Relaxed point defects in Pr2HgSi2 (P4/mbm)

Each is one defect in a periodic cell, named by the atoms that it adds and removes. Nearby atoms may have rearranged, and its site needn't be the most stable one. Unless it was free, the lattice is the bulk crystal's, which may come from another functional.

One Hg vacancy (Hg11Pr24Si24), relaxed in r2SCAN:
59
Lattice="7.4169 7.4169 0 -7.4169 7.4169 0 0 0 13.1484" pbc="T T T"
Pr -1.309 2.379 0.028
Pr 5.038 6.108 0.028
Pr -5.038 8.726 0.028
Pr 1.309 12.455 0.028
Si 0.899 2.919 2.191
Hg -3.708 3.708 2.191
Hg 3.708 3.708 2.191
Si -0.768 4.582 2.191
Si -4.498 6.518 2.191
Si 2.835 6.649 2.191
Hg 0 7.417 2.191
Si -2.835 8.184 2.191
Si 4.498 8.315 2.191
Si 0.768 10.252 2.191
Si -0.899 11.915 2.191
Pr -1.309 2.379 4.355
Pr 1.374 5.071 4.397
Pr -2.346 6.043 4.397
Pr 5.038 6.108 4.355
Pr -5.038 8.726 4.355
Pr 2.346 8.791 4.397
Pr -1.374 9.763 4.397
Pr 1.309 12.455 4.355
Hg 0 0 6.28
Si 0.88 2.879 6.576
Hg -3.708 3.708 6.57
Hg 3.708 3.708 6.57
Si -0.794 4.539 6.574
Si -4.538 6.537 6.576
Si 2.878 6.623 6.574
Hg 0 7.417 6.578
Si -2.878 8.21 6.574
Si 4.538 8.297 6.576
Si 0.794 10.295 6.574
Si -0.88 11.955 6.576
Pr -1.308 2.364 8.766
Pr 1.37 5.066 8.766
Pr -2.351 6.047 8.766
Pr 5.053 6.108 8.766
Pr -5.053 8.725 8.766
Pr 2.351 8.787 8.766
Pr -1.37 9.768 8.766
Pr 1.308 12.47 8.766
Si 0.88 2.879 10.955
Hg -3.708 3.708 10.962
Hg 3.708 3.708 10.962
Si -0.794 4.539 10.958
Si -4.538 6.537 10.955
Si 2.878 6.623 10.958
Hg 0 7.417 10.953
Si -2.878 8.21 10.958
Si 4.538 8.297 10.955
Si 0.794 10.295 10.958
Si -0.88 11.955 10.955
Hg 0 0 11.251
Pr 1.374 5.071 13.134
Pr -2.346 6.043 13.134
Pr 2.346 8.791 13.134
Pr -1.374 9.763 13.134

One Pr vacancy (Hg12Pr23Si24), relaxed in r2SCAN:
59
Lattice="7.4169 7.4169 0 -7.4169 7.4169 0 0 0 13.1484" pbc="T T T"
Pr -1.305 2.403 0
Pr 4.986 6.042 0
Pr -2.327 6.083 0
Pr 2.333 8.694 0
Pr -5.042 8.798 0
Pr -1.331 9.794 0
Pr 1.365 12.491 0
Hg 3.531 3.794 2.002
Hg 0.086 7.239 2.002
Si 0.811 2.853 2.178
Si -0.856 4.52 2.178
Si 2.84 6.549 2.189
Si -4.521 6.604 2.17
Hg 7.402 7.42 2.236
Si 4.519 8.227 2.183
Si -2.862 8.264 2.193
Si 0.86 10.32 2.183
Hg 3.712 11.11 2.236
Si -0.805 11.985 2.183
Pr -1.363 2.345 4.387
Pr 1.312 5.02 4.411
Pr -2.359 6.081 4.377
Pr 5.03 6.059 4.377
Pr 2.35 8.739 4.377
Pr -5.044 8.766 4.377
Pr -1.328 9.797 4.37
Pr 1.359 12.484 4.379
Si 0.793 2.831 6.574
Si -0.877 4.502 6.574
Si -4.527 6.598 6.574
Si 2.861 6.57 6.574
Hg -0.011 7.424 6.574
Si 4.527 8.236 6.574
Si -2.861 8.265 6.574
Si 0.852 10.305 6.574
Hg -3.702 11.115 6.574
Hg 3.693 11.115 6.574
Si -0.82 11.977 6.574
Hg -0.01 14.819 6.574
Pr 1.312 5.02 8.738
Pr -1.363 2.345 8.762
Pr -2.359 6.081 8.771
Pr 5.03 6.059 8.772
Pr 2.35 8.739 8.772
Pr -5.044 8.766 8.771
Pr -1.328 9.797 8.779
Pr 1.359 12.484 8.77
Hg 7.402 7.42 10.912
Hg 3.712 11.11 10.912
Si 0.811 2.853 10.97
Si -0.856 4.52 10.97
Si 2.84 6.549 10.959
Si -4.521 6.604 10.978
Si 4.519 8.227 10.965
Si -2.862 8.264 10.955
Si 0.86 10.32 10.965
Si -0.805 11.985 10.965
Hg 3.531 3.794 11.146
Hg 0.086 7.239 11.146

One Si vacancy (Hg12Pr24Si23), relaxed in r2SCAN:
59
Lattice="7.4169 7.4169 0 -7.4169 7.4169 0 0 0 13.1484" pbc="T T T"
Pr -1.351 2.357 0.005
Pr 1.325 5.034 0.012
Pr -2.369 6.07 0.003
Pr 5.046 6.067 0.026
Pr -5.055 8.756 0.003
Pr 2.358 8.755 0.026
Pr 1.353 12.478 0.011
Si 0.827 2.878 2.191
Hg 3.684 3.735 2.191
Si -0.83 4.536 2.191
Si -4.536 6.59 2.191
Hg 0.027 7.392 2.191
Hg 7.358 7.456 2.191
Si 4.502 8.21 2.191
Si -2.854 8.271 2.191
Si 0.854 10.32 2.191
Hg 3.747 11.066 2.191
Si -0.805 11.979 2.191
Pr -1.351 2.357 4.378
Pr 1.325 5.034 4.37
Pr -2.369 6.07 4.38
Pr 5.046 6.067 4.357
Pr -5.055 8.756 4.38
Pr 2.358 8.755 4.357
Pr -1.332 9.794 4.385
Pr 1.353 12.478 4.371
Si 2.872 6.581 6.514
Si 0.834 2.881 6.567
Hg 3.7 3.707 6.556
Si -0.827 4.542 6.567
Si -4.535 6.591 6.574
Hg -0.002 7.408 6.556
Hg 7.408 7.409 6.557
Si 4.538 8.246 6.564
Si -2.868 8.257 6.569
Si 0.86 10.311 6.566
Hg 3.7 11.116 6.557
Si -0.815 11.986 6.566
Pr -1.347 2.362 8.766
Pr 1.34 5.049 8.766
Pr -2.363 6.073 8.766
Pr 5.035 6.067 8.766
Pr 2.359 8.744 8.766
Pr -5.052 8.762 8.766
Pr -1.334 9.792 8.766
Pr 1.349 12.475 8.766
Si 0.834 2.881 10.965
Hg 3.7 3.707 10.976
Si -0.827 4.542 10.965
Si -4.535 6.591 10.957
Si 2.872 6.581 11.017
Hg -0.002 7.408 10.976
Hg 7.408 7.409 10.974
Si 4.538 8.246 10.968
Si -2.868 8.257 10.962
Si 0.86 10.311 10.965
Hg 3.7 11.116 10.974
Si -0.815 11.986 10.965
Pr -1.332 9.794 13.146
